Relaxed structures from a DFT study of interstitial H in amorphous In-Ga-Zn oxide (In:Ga:Zn = 4:2:3)

They can include metastable forms and reference structures, such as a clean host or a free molecule. Learned potentials proposed many of the starting structures, and made any amorphous part.

A periodic cell (Ga16In32O96Zn24), relaxed in r2SCAN:
168
Lattice="13.0016 0 0 0 13.0016 0 0 0 13.0016" pbc="T T T"
Ga 11.273 10.226 0.019
O 8.651 1.09 0.127
In 7.522 10.845 0.103
In 5.135 1.856 0.178
Zn 10.033 4.503 0.373
O 9.676 6.383 0.571
O 1.445 12.57 0.631
O 12.347 1.734 0.81
O 4.569 7.89 0.777
O 3.253 2.422 0.855
O 5.76 5.027 1.042
O 11.205 11.916 0.989
Ga 2.205 3.898 1.06
Ga 4.293 9.677 1.144
O 2.895 5.546 1.271
Zn 1.484 6.907 1.436
O 12.558 7.121 1.353
O 5.822 10.641 1.446
O 10.634 9.328 1.546
Zn 12.715 12.948 1.496
O 6.045 0.857 1.673
Ga 4.508 6.271 1.672
O 11.006 4.121 2.035
O 8.199 11.688 1.993
In 8.059 0.963 2.098
Ga 12.509 3.022 2.098
In 9.046 7.583 2.131
O 3.013 10.345 2.251
Zn 5.077 12.35 2.304
Zn 2.069 12.025 2.369
O 1.106 3.781 2.52
Ga 12.014 8.422 2.473
Zn 9.995 11.104 2.461
O 8.217 3.054 2.582
In 6.733 4.483 2.883
O 7.537 6.482 2.946
O 3.416 0.12 3.119
O 2.185 7.477 3.203
O 9.689 0.772 3.373
Zn 11.206 5.599 3.359
O 8.608 9.243 3.378
O 0.338 12.363 3.386
O 4.851 6.21 3.463
O 10.73 7.503 3.516
O 0.087 9.503 3.471
Zn 2.079 9.309 3.563
Zn 3.845 1.927 3.761
In 10.008 2.864 3.775
O 5.3 3.155 3.842
In 7.174 10.703 3.783
O 12.238 2.424 3.861
O 5.63 12.026 4.122
O 10.669 11.047 4.325
O 12.817 5.645 4.398
Ga 12.506 10.995 4.382
Zn 0.509 0.951 4.578
O 9.91 4.797 4.596
In 6.424 7.14 4.637
O 2.093 2.252 4.741
In 0.862 3.907 4.704
In 3.216 6.665 4.764
O 6.112 9.205 4.76
In 9.818 8.778 5.027
O 6.922 4.841 5.068
In 3.654 12.172 5.075
O 2.876 10.161 5.208
In 9.914 12.923 5.301
O 7.98 11.959 5.436
Zn 6.354 0.146 5.632
O 4.483 1.096 5.598
Ga 6.008 3.231 5.553
O 10.032 2.11 5.784
O 2.322 5.116 5.773
Ga 8.615 5.265 5.756
O 8.363 7.16 5.865
O 12.076 0.341 5.991
In 12.81 6.793 6.024
O 1.819 12.971 6.049
O 4.764 7.261 6.071
O 7.071 1.869 6.242
O 12.934 10.652 6.182
O 11.348 8.155 6.331
O 1.512 7.889 6.448
In 4.838 9.439 6.404
O 12.954 3.246 6.646
In 2.82 1.75 6.699
Ga 1.788 9.734 6.679
Ga 11.622 2.035 6.763
O 9.325 9.797 6.801
O 4.929 11.586 6.77
O 5.069 3.555 7.113
Ga 0.445 12.291 7.115
Zn 3.555 4.709 7.166
O 8.549 4.344 7.317
Zn 8.362 11.413 7.355
O 9.421 0.056 7.496
In 8.718 2.205 7.497
In 8.207 8.227 7.726
O 3.267 9.113 7.893
In 11.388 9.601 7.853
O 12.956 6.018 7.981
O 6.252 9.068 7.961
O 1.574 11.004 8.019
O 2.413 3.212 8.142
O 10.694 2.245 8.448
Ga 4.771 12.421 8.386
O 3.737 0.938 8.496
In 0.594 4.096 8.488
O 3.843 6.107 8.534
Zn 5.285 7.37 8.491
O 12.869 0.251 8.56
In 1.874 7.314 8.56
In 5.625 2.338 8.735
O 6.317 0.347 8.845
O 7.181 6.814 8.9
O 9.908 8.273 9.02
O 12.818 8.479 9.096
In 10.803 0.14 9.177
O 7.991 10.838 9.213
In 8.072 5.009 9.261
O 10.934 11.018 9.299
O 7.622 2.897 9.423
In 11.441 6.808 9.376
Ga 2.637 10.307 9.404
O 10.074 5.322 9.547
O 4.392 11.106 9.657
Zn 2.865 2.047 9.887
Zn 10.749 3.604 9.932
O 1.83 5.452 9.941
In 6.226 9.935 10
O 4.352 3.32 10.121
Ga 3.636 5.016 10.072
Zn 7.562 12.573 10.113
O 12.619 3.618 10.197
O 2.265 8.62 10.238
Zn 0.641 12.799 10.278
O 9.13 0.582 10.521
O 5.258 8.139 10.489
In 9.542 9.819 10.484
O 1.785 11.371 10.707
Zn 7.066 7.343 11.006
O 1.535 1.433 11.065
O 11.863 0.514 11.157
O 7.379 5.499 11.296
O 12.335 6.6 11.266
In 0.313 8.586 11.262
In 8.295 2.35 11.466
O 7.715 9.091 11.516
O 6.449 11.611 11.49
O 4.405 5.702 11.592
Zn 4.444 11.73 11.62
Zn 0.931 5.574 11.697
O 11.035 8.873 11.722
In 12.805 2.39 11.834
O 10.099 3.349 11.848
In 3.637 7.842 11.796
O 4.143 0.535 11.969
O 6.444 3.032 12.169
Ga 5.951 4.831 12.215
O 9.523 11.067 12.242
In 10.263 0.067 12.417
O 1.719 7.321 12.477
O 3.625 10.122 12.455
Zn 1.769 10.935 12.597
O 0.905 3.983 12.744
Zn 2.414 0.963 12.758
Zn 11.244 7.135 12.788
O 0.125 9.976 12.82

A periodic cell (Ga16HIn32O96Zn24, charge +1), relaxed in r2SCAN:
169
Lattice="13.0016 0 0 0 13.0016 0 0 0 13.0016" pbc="T T T"
Ga 11.295 10.206 0.018
In 5.186 1.975 0.125
O 7.876 8.705 0.215
In 7.534 10.75 0.246
O 9.686 6.326 0.68
O 1.375 12.584 0.717
O 12.412 1.729 0.761
Zn 9.487 4.406 0.849
O 4.532 7.918 0.804
O 11.102 11.955 0.943
Zn 2.763 0.802 0.985
O 5.788 5.072 0.981
Ga 2.289 3.929 1.056
O 2.907 5.611 1.186
Ga 4.25 9.7 1.165
O 3.506 2.553 1.308
Zn 1.492 6.959 1.419
O 12.591 7.158 1.376
O 5.706 10.761 1.431
O 10.644 9.375 1.533
Zn 12.61 12.934 1.522
Ga 4.527 6.286 1.649
O 6.051 0.996 1.67
In 8.081 1.025 1.922
In 8.863 7.802 1.894
Ga 12.485 3.019 2.044
O 8.164 11.762 2.01
O 11.015 4.111 2.115
O 8.322 3.279 2.181
O 2.898 10.194 2.269
Zn 5.12 12.437 2.256
O 1.045 3.885 2.388
Ga 11.968 8.43 2.488
Zn 9.936 11.057 2.456
Zn 1.897 11.752 2.478
O 3.319 0.117 2.872
In 6.758 4.557 2.87
O 7.554 6.532 2.923
O 2.199 7.4 3.235
O 9.597 0.881 3.286
Zn 11.098 5.684 3.336
O 4.893 6.147 3.437
O 10.612 7.549 3.424
O 8.598 9.362 3.385
O 0.282 12.334 3.389
O 0.034 9.492 3.536
Zn 3.896 2.002 3.573
In 9.995 2.922 3.68
Zn 2.006 9.202 3.654
O 12.278 2.355 3.792
O 5.469 3.112 3.792
In 7.159 10.781 3.811
O 5.56 12.046 4.09
O 12.737 5.693 4.348
O 10.623 11.129 4.313
Ga 12.443 10.999 4.425
Zn 0.572 0.967 4.505
O 9.814 4.804 4.544
O 2.148 2.347 4.595
In 0.827 3.961 4.565
In 6.478 7.199 4.576
In 3.288 6.576 4.738
O 6.087 9.247 4.723
In 9.783 8.698 4.991
In 3.629 12.192 5.004
O 6.903 4.861 5.122
O 2.846 10.188 5.193
In 9.838 12.949 5.219
O 4.479 1.097 5.387
O 7.907 12.046 5.47
O 9.898 2.092 5.646
Ga 5.936 3.29 5.566
Zn 6.28 0.184 5.705
O 2.164 5.208 5.75
Ga 8.605 5.294 5.787
O 8.367 7.197 5.822
O 1.829 0.036 5.942
O 12.075 0.311 5.9
O 4.816 7.278 6.014
In 12.846 6.674 6.078
O 12.923 10.671 6.218
O 11.373 8.095 6.286
Ga 11.584 2.038 6.445
O 12.823 3.341 6.391
In 4.877 9.539 6.368
In 2.894 1.859 6.546
O 6.884 1.976 6.591
O 1.441 7.906 6.632
Ga 1.849 9.725 6.72
O 9.35 9.791 6.774
O 4.979 11.692 6.773
O 4.694 3.474 6.94
Ga 0.5 12.335 7.061
O 8.694 4.403 7.348
Zn 3.192 4.656 7.26
Zn 8.47 11.421 7.372
O 9.421 0.106 7.483
In 8.826 2.309 7.531
In 8.23 8.228 7.732
In 11.499 9.591 7.701
O 3.379 9.226 7.819
Zn 5.362 7.054 7.936
O 6.243 9.033 7.93
O 1.639 11.064 8.007
O 2.038 3.153 8.058
O 12.86 5.889 8.051
O 10.936 2.285 8.19
O 3.782 1.012 8.33
In 0.024 3.797 8.426
Ga 4.755 12.465 8.423
O 0.015 0.288 8.538
O 3.793 6.084 8.47
O 7.132 6.628 8.477
In 5.682 2.351 8.57
In 1.781 7.166 8.646
In 10.933 0.303 9.047
O 9.941 8.295 9.019
O 6.264 0.33 9.072
O 11.133 11.091 9.104
O 12.888 8.414 9.202
In 8.157 5.099 9.321
O 8.068 10.708 9.273
O 7.636 2.973 9.388
Ga 2.691 10.241 9.362
In 11.467 6.848 9.48
Zn 2.761 2.16 9.593
O 10.148 5.308 9.635
O 4.328 11.186 9.738
In 6.134 9.92 9.842
O 4.307 3.327 9.933
O 1.835 5.45 9.984
Ga 3.63 5.033 10.051
O 2.488 8.518 10.158
Zn 0.552 12.463 10.183
Zn 7.643 12.496 10.152
O 12.523 3.369 10.346
In 9.866 9.939 10.329
O 9.23 0.582 10.393
O 1.46 10.905 10.701
O 1.829 1.081 10.901
O 5.659 8.363 11.043
O 11.982 0.382 11.132
Zn 11.03 4.388 11.069
In 8.311 2.355 11.348
O 7.418 5.733 11.327
In 0.483 8.839 11.271
O 12.134 6.097 11.394
H 2.583 0.788 11.488
O 4.441 5.756 11.525
O 6.545 11.414 11.495
Zn 0.991 5.551 11.727
O 11.228 8.822 11.655
In 0.148 2.117 11.831
In 3.716 7.851 11.792
Zn 4.618 11.728 11.79
Zn 7.178 7.526 11.938
O 6.41 3.104 12.008
Ga 6.005 4.92 12.145
O 9.571 10.967 12.118
O 9.817 3.464 12.183
In 10.257 0.018 12.29
O 3.976 0.431 12.408
O 1.676 7.378 12.407
O 1.328 3.775 12.511
O 3.575 10.187 12.483
Zn 1.784 11.011 12.667
O 8.509 0.923 12.913
Zn 11.276 7.004 12.877
O 0.146 10.028 12.998

A periodic cell (Ga16HIn32O96Zn24, charge +1), relaxed in HSE06:
169
Lattice="13.0016 0 0 0 13.0016 0 0 0 13.0016" pbc="T T T"
Ga 11.277 10.195 0.012
In 5.184 1.966 0.132
O 7.859 8.693 0.237
In 7.515 10.726 0.26
O 9.697 6.331 0.7
O 1.386 12.576 0.724
O 12.461 1.751 0.778
Zn 9.51 4.402 0.844
O 4.501 7.92 0.791
O 11.103 11.956 0.926
Zn 2.779 0.794 0.98
O 5.796 5.091 0.967
Ga 2.273 3.935 1.059
Ga 4.224 9.702 1.15
O 2.902 5.613 1.179
O 3.497 2.562 1.272
Zn 1.5 6.972 1.412
O 12.603 7.19 1.369
O 5.67 10.774 1.38
O 10.639 9.381 1.538
Zn 12.615 12.936 1.503
Ga 4.525 6.287 1.627
O 6.071 0.996 1.659
In 8.09 1.042 1.918
In 8.86 7.795 1.9
O 8.149 11.748 2.008
Ga 12.505 3.031 2.069
O 11.023 4.103 2.132
O 8.323 3.292 2.191
O 2.87 10.194 2.247
Zn 5.151 12.435 2.267
O 1.066 3.884 2.423
Ga 11.958 8.439 2.489
Zn 9.938 11.071 2.454
Zn 1.907 11.777 2.488
O 3.34 0.122 2.874
In 6.758 4.559 2.861
O 7.554 6.534 2.932
O 2.198 7.409 3.245
O 9.559 0.911 3.312
Zn 11.104 5.675 3.365
O 4.899 6.161 3.413
O 10.62 7.544 3.427
O 8.612 9.351 3.402
O 0.285 12.345 3.396
O 0.014 9.502 3.542
Zn 3.887 2.003 3.592
Zn 1.99 9.212 3.644
In 10.005 2.928 3.698
O 12.286 2.384 3.817
O 5.463 3.119 3.787
In 7.193 10.779 3.848
O 5.565 12.01 4.095
O 10.629 11.199 4.3
O 12.733 5.674 4.403
Ga 12.435 11.014 4.426
Zn 0.553 0.968 4.534
O 2.14 2.342 4.633
In 0.82 3.95 4.614
O 9.812 4.797 4.561
In 6.477 7.197 4.568
In 3.303 6.561 4.705
O 6.119 9.241 4.745
In 9.763 8.645 4.999
In 3.643 12.185 5.011
O 6.906 4.848 5.101
O 2.845 10.198 5.183
In 9.846 12.977 5.232
O 4.483 1.084 5.386
O 7.921 12.047 5.458
Ga 5.958 3.275 5.554
Zn 6.288 0.17 5.701
O 9.931 2.1 5.665
O 2.21 5.197 5.73
Ga 8.592 5.277 5.79
O 8.358 7.175 5.832
O 12.099 0.353 5.93
O 1.851 0.02 5.964
O 4.816 7.272 5.99
In 12.845 6.714 6.083
O 12.896 10.687 6.221
O 11.369 8.108 6.287
In 4.899 9.537 6.369
Ga 11.588 2.057 6.534
O 12.835 3.353 6.478
In 2.909 1.832 6.552
O 6.899 1.958 6.575
O 1.43 7.925 6.656
Ga 1.874 9.732 6.717
O 9.334 9.757 6.76
O 4.992 11.685 6.773
O 4.744 3.459 6.943
Ga 0.495 12.335 7.064
Zn 3.26 4.656 7.225
O 8.648 4.381 7.345
Zn 8.478 11.394 7.36
O 9.422 0.072 7.463
In 8.816 2.297 7.525
In 8.223 8.212 7.737
In 11.485 9.601 7.692
O 3.401 9.248 7.801
Zn 5.359 7.053 7.922
O 6.247 9.023 7.935
O 2.112 3.151 8.048
O 1.631 11.049 8.002
O 12.875 5.941 8.052
O 10.846 2.241 8.233
O 3.799 0.999 8.328
Ga 4.77 12.457 8.42
O 12.982 0.255 8.547
In 0.187 3.901 8.467
O 3.781 6.09 8.467
O 7.129 6.617 8.47
In 5.698 2.345 8.567
In 1.768 7.172 8.645
In 10.904 0.282 9.048
O 9.928 8.303 9.014
O 6.267 0.33 9.065
O 11.102 11.078 9.097
O 12.87 8.424 9.215
In 8.143 5.091 9.314
O 8.055 10.686 9.279
O 7.628 2.97 9.399
Ga 2.691 10.246 9.355
In 11.45 6.872 9.489
Zn 2.804 2.142 9.599
O 10.125 5.347 9.602
O 4.337 11.177 9.727
In 6.128 9.91 9.841
O 4.331 3.334 9.922
O 1.815 5.402 9.938
Ga 3.627 5.027 10.031
O 2.487 8.515 10.131
Zn 0.533 12.471 10.2
Zn 7.632 12.475 10.152
O 12.534 3.356 10.305
In 9.858 9.933 10.326
O 9.214 0.563 10.407
O 1.459 10.907 10.69
O 1.823 1.107 10.912
Zn 11.018 4.374 10.991
O 5.646 8.368 11.043
O 11.968 0.398 11.15
O 7.386 5.731 11.31
In 0.474 8.85 11.254
In 8.313 2.355 11.352
O 12.118 6.09 11.374
H 2.564 0.801 11.498
O 4.421 5.751 11.509
O 6.549 11.391 11.502
O 11.212 8.818 11.646
Zn 0.981 5.557 11.702
In 0.131 2.138 11.829
In 3.707 7.857 11.777
Zn 4.625 11.715 11.802
Zn 7.156 7.52 11.945
O 6.405 3.091 12.024
O 9.802 3.495 12.146
Ga 5.988 4.907 12.131
O 9.566 10.952 12.114
In 10.244 12.995 12.279
O 3.988 0.431 12.403
O 1.67 7.382 12.366
O 1.29 3.795 12.528
O 3.556 10.175 12.466
Zn 1.769 11.007 12.663
O 8.553 0.956 12.929
Zn 11.283 6.997 12.876
O 0.124 10.03 12.96

A periodic cell (Ga16HIn32O96Zn24, charge +1), relaxed in r2SCAN:
169
Lattice="13.0016 0 0 0 13.0016 0 0 0 13.0016" pbc="T T T"
Ga 11.288 10.206 0.031
O 8.553 1.014 0.076
Zn 10.063 4.495 0.328
O 7.874 8.638 0.262
In 7.543 10.672 0.285
O 9.766 6.343 0.542
H 6.395 0.188 0.582
O 1.399 12.545 0.65
O 12.339 1.721 0.806
O 3.204 2.418 0.809
O 4.545 7.903 0.868
Ga 2.149 3.903 1.044
O 5.743 5.04 1.031
O 11.133 11.917 0.95
Ga 4.255 9.689 1.207
O 6.069 0.753 1.304
O 2.879 5.527 1.285
O 12.591 7.134 1.345
Zn 1.508 6.951 1.421
O 5.707 10.78 1.461
Zn 12.651 12.927 1.488
O 10.644 9.364 1.553
Ga 4.481 6.263 1.703
In 8.899 7.732 1.896
O 10.953 4.074 2.048
O 8.172 11.768 2.044
In 8.153 0.972 2.1
Ga 12.465 2.996 2.107
O 2.969 10.383 2.295
Zn 4.969 12.385 2.322
Zn 2.019 12.051 2.408
O 1.079 3.731 2.508
Ga 11.978 8.398 2.469
Zn 9.957 11.055 2.497
O 8.149 2.999 2.633
In 6.727 4.513 2.908
O 7.571 6.485 2.918
O 3.378 0.186 3.115
O 2.267 7.499 3.178
Zn 11.095 5.632 3.315
O 9.747 0.794 3.393
O 10.613 7.507 3.405
O 8.571 9.334 3.375
O 0.289 12.358 3.39
O 4.877 6.147 3.485
O 0.05 9.453 3.524
Zn 2.041 9.313 3.58
Zn 3.78 1.988 3.825
In 9.989 2.891 3.8
O 5.335 3.093 3.841
O 12.219 2.425 3.888
In 7.164 10.784 3.856
O 5.651 12.173 4.114
O 12.76 5.67 4.325
O 10.652 11.081 4.348
Ga 12.478 10.975 4.385
In 6.468 7.213 4.545
Zn 0.47 0.954 4.581
O 9.886 4.802 4.62
In 0.788 3.928 4.678
In 3.224 6.638 4.748
O 6.021 9.259 4.697
O 2.05 2.294 4.772
In 9.773 8.704 4.969
O 6.926 4.805 5.096
In 3.65 12.212 5.077
O 2.88 10.204 5.207
In 9.914 12.935 5.327
O 7.958 12.009 5.501
O 4.439 1.129 5.624
Ga 5.967 3.243 5.588
Zn 6.322 0.163 5.748
O 9.974 2.115 5.803
O 2.233 5.162 5.769
Ga 8.599 5.274 5.797
O 8.337 7.18 5.815
O 12.052 0.375 6.033
In 12.838 6.773 5.985
O 4.804 7.265 6.021
O 1.781 12.976 6.009
O 12.917 10.664 6.204
O 11.339 8.113 6.263
O 1.515 7.915 6.417
In 4.802 9.491 6.374
O 6.924 1.893 6.512
O 12.9 3.319 6.637
In 2.759 1.734 6.716
Ga 11.59 2.091 6.746
Ga 1.79 9.76 6.676
O 9.332 9.778 6.766
O 4.96 11.638 6.797
O 4.992 3.608 7.116
Ga 0.434 12.321 7.131
Zn 3.418 4.655 7.164
O 8.64 4.384 7.376
Zn 8.441 11.394 7.391
O 9.402 0.074 7.535
In 8.719 2.259 7.549
In 8.23 8.226 7.719
In 11.467 9.596 7.717
Zn 5.392 7.032 7.919
O 6.209 9.007 7.893
O 3.26 9.14 7.856
O 12.967 6.053 7.975
O 1.623 11.067 7.997
O 2.345 3.186 8.157
Ga 4.744 12.427 8.444
O 3.733 0.951 8.492
O 10.698 2.288 8.456
In 0.546 4.118 8.5
O 3.823 6.089 8.489
O 7.135 6.676 8.547
In 1.895 7.307 8.534
O 12.925 0.305 8.582
In 5.644 2.324 8.674
O 6.278 0.299 9.02
O 9.935 8.296 9.01
O 12.883 8.533 9.064
O 11.03 11.077 9.122
In 10.842 0.209 9.15
In 8.098 5.101 9.337
O 8.016 10.664 9.268
In 11.487 6.861 9.385
Ga 2.598 10.282 9.402
O 7.606 2.965 9.453
O 10.098 5.394 9.664
O 4.338 11.092 9.7
In 6.111 9.844 9.821
Zn 2.812 2.055 9.86
O 1.845 5.427 9.924
Zn 10.747 3.649 9.959
Ga 3.653 5.008 10.047
O 4.342 3.285 10.137
O 12.614 3.574 10.202
O 2.398 8.555 10.216
Zn 7.559 12.432 10.199
Zn 0.609 12.719 10.302
In 9.783 9.936 10.357
O 9.107 0.525 10.486
O 1.54 11.128 10.718
O 1.549 1.349 11.072
O 5.665 8.317 11.063
O 11.84 0.479 11.152
O 12.427 6.669 11.242
In 0.412 8.656 11.254
In 8.295 2.315 11.417
O 7.429 5.702 11.365
O 4.434 5.743 11.54
O 6.536 11.331 11.531
Zn 0.995 5.612 11.699
O 11.094 8.91 11.667
Zn 4.584 11.621 11.726
In 12.82 2.35 11.833
O 10.094 3.285 11.846
In 3.731 7.866 11.827
Zn 7.194 7.498 11.948
O 4.186 0.428 12.044
O 6.497 3.134 12.155
Ga 5.998 4.937 12.198
O 9.468 10.994 12.165
In 10.201 0.01 12.368
O 1.79 7.348 12.474
O 3.582 10.117 12.504
O 0.896 3.989 12.701
Zn 1.754 10.901 12.659
Zn 2.414 0.871 12.763
Zn 11.31 7.112 12.766
In 4.997 2.073 12.939
O 0.134 9.909 12.936

A periodic cell (Ga16HIn32O96Zn24, charge +1), relaxed in HSE06:
169
Lattice="13.0016 0 0 0 13.0016 0 0 0 13.0016" pbc="T T T"
In 5.02 2.053 0.021
O 8.57 1.012 0.068
O 7.858 8.636 0.278
In 7.542 10.665 0.285
Zn 10.023 4.482 0.365
O 9.754 6.338 0.577
H 6.369 0.152 0.651
O 1.421 12.548 0.652
O 12.368 1.743 0.805
O 3.213 2.432 0.821
O 4.532 7.902 0.858
O 11.142 11.93 0.914
O 5.76 5.032 1.021
Ga 2.151 3.906 1.061
Ga 4.249 9.691 1.194
O 2.886 5.527 1.302
O 12.612 7.198 1.324
O 6.093 0.746 1.362
Zn 1.52 6.956 1.427
O 5.692 10.79 1.418
Zn 12.665 12.931 1.459
O 10.653 9.389 1.551
Ga 4.5 6.256 1.674
In 8.885 7.731 1.902
O 8.172 11.755 2.04
In 8.179 0.976 2.081
Ga 12.469 3.005 2.117
O 10.954 4.072 2.064
O 2.972 10.368 2.298
Zn 2.03 12.046 2.405
Zn 4.985 12.353 2.361
O 1.079 3.744 2.522
Ga 11.968 8.415 2.474
Zn 9.978 11.086 2.476
O 8.15 3.003 2.616
In 6.731 4.508 2.913
O 7.57 6.481 2.926
O 3.392 0.157 3.147
O 2.254 7.491 3.212
O 9.731 0.812 3.397
Zn 11.087 5.627 3.354
O 10.614 7.508 3.394
O 8.574 9.31 3.399
O 0.298 12.366 3.384
O 4.901 6.156 3.455
O 0.047 9.473 3.513
Zn 2.042 9.309 3.59
Zn 3.773 1.975 3.842
In 9.984 2.891 3.8
O 5.328 3.092 3.839
O 12.217 2.435 3.889
In 7.208 10.781 3.899
O 5.664 12.13 4.143
O 10.659 11.128 4.325
O 12.743 5.656 4.379
Ga 12.477 10.99 4.38
In 6.474 7.228 4.533
Zn 0.466 0.953 4.582
O 9.859 4.787 4.622
In 0.784 3.923 4.694
In 3.264 6.591 4.709
O 6.051 9.261 4.725
O 2.037 2.287 4.793
In 9.766 8.659 4.977
O 6.917 4.79 5.088
In 3.658 12.204 5.099
O 2.883 10.202 5.223
In 9.926 12.947 5.319
O 7.984 12.016 5.503
O 4.436 1.119 5.629
Ga 5.962 3.232 5.582
O 2.259 5.156 5.741
Zn 6.332 0.155 5.753
O 9.976 2.111 5.8
Ga 8.578 5.257 5.8
O 8.333 7.161 5.816
O 12.059 0.387 6.025
In 12.841 6.769 6.018
O 4.806 7.267 5.99
O 1.8 12.962 6.042
O 12.898 10.673 6.195
O 11.347 8.115 6.255
In 4.817 9.493 6.381
O 6.932 1.893 6.503
O 1.478 7.925 6.5
O 12.88 3.329 6.647
In 2.765 1.721 6.721
Ga 1.804 9.755 6.691
Ga 11.586 2.088 6.752
O 9.327 9.745 6.755
O 4.967 11.64 6.807
O 4.98 3.589 7.102
Ga 0.425 12.309 7.123
Zn 3.408 4.649 7.173
O 8.616 4.367 7.373
Zn 8.485 11.379 7.39
O 9.419 0.074 7.528
In 8.722 2.258 7.538
In 8.225 8.207 7.714
In 11.469 9.58 7.715
Zn 5.391 7.023 7.891
O 6.22 8.993 7.892
O 3.285 9.17 7.858
O 12.946 6.043 7.993
O 1.561 11.023 8.016
O 2.317 3.182 8.136
Ga 4.766 12.445 8.446
O 3.744 0.96 8.492
O 10.688 2.281 8.455
In 0.528 4.115 8.502
O 3.809 6.106 8.477
O 7.134 6.651 8.52
O 12.9 0.295 8.564
In 1.882 7.317 8.557
In 5.652 2.341 8.668
O 6.284 0.326 9.024
O 9.917 8.281 9.002
In 10.837 0.206 9.146
O 12.835 8.512 9.097
O 11.004 11.065 9.097
In 8.093 5.096 9.334
O 8.017 10.65 9.269
In 11.46 6.848 9.397
Ga 2.615 10.316 9.4
O 7.602 2.971 9.454
O 10.089 5.375 9.627
O 4.383 11.094 9.682
Zn 2.829 2.093 9.842
In 6.118 9.836 9.809
O 1.846 5.441 9.913
Zn 10.74 3.638 9.983
Ga 3.658 5.04 10.038
O 4.351 3.327 10.085
O 12.612 3.57 10.209
O 2.36 8.594 10.212
Zn 7.558 12.42 10.194
In 9.785 9.921 10.341
Zn 0.637 12.786 10.275
O 9.102 0.524 10.484
O 1.718 11.312 10.701
O 11.837 0.511 11.143
O 1.577 1.402 11.079
O 5.648 8.325 11.05
O 12.399 6.637 11.252
In 0.382 8.584 11.258
In 8.272 2.307 11.412
O 7.4 5.703 11.353
O 4.429 5.753 11.54
O 6.551 11.309 11.529
Zn 0.989 5.597 11.687
O 11.03 8.866 11.676
Zn 4.589 11.611 11.715
In 12.849 2.36 11.839
O 10.026 3.315 11.845
In 3.719 7.889 11.822
Zn 7.163 7.499 11.958
O 4.233 0.411 12.126
O 6.463 3.108 12.145
O 9.483 10.991 12.144
Ga 5.986 4.917 12.183
In 10.203 0.006 12.34
O 1.794 7.338 12.457
O 3.575 10.101 12.497
Zn 1.75 10.928 12.605
O 0.907 3.993 12.715
Zn 2.441 0.87 12.752
Zn 11.285 7.112 12.785
O 0.1 9.97 12.777
Ga 11.256 10.202 13
